Relaxed structures: BiTeBr on ZrSeS

In the stack, the two sheets are strained by up to about 3% to share a cell.

The stack (Bi3Br3S4Se4Te3Zr4), relaxed in r2SCAN+rVV10:
21
Lattice="7.4425 0 0 -3.7212 6.4454 0 0 0 23.9803" pbc="T T F"
Se 1.861 1.075 6.996
Se 5.582 1.074 6.995
Se 0 4.297 6.996
Se 3.721 4.296 6.996
Zr 0 0 8.621
Zr 3.721 0.001 8.621
Zr -1.861 3.222 8.621
Zr 1.861 3.222 8.621
S -0.003 2.148 10.013
S 3.722 2.149 10.017
S -1.859 5.375 10.004
S 1.862 5.368 10.009
Br 5.271 0.176 13.403
Br 1.553 2.319 13.401
Br -2.173 4.46 13.408
Bi 0.31 0.17 15.23
Bi 4.032 2.318 15.226
Bi 0.31 4.466 15.23
Te 2.79 0.169 16.975
Te -0.929 2.318 16.975
Te 2.79 4.468 16.975
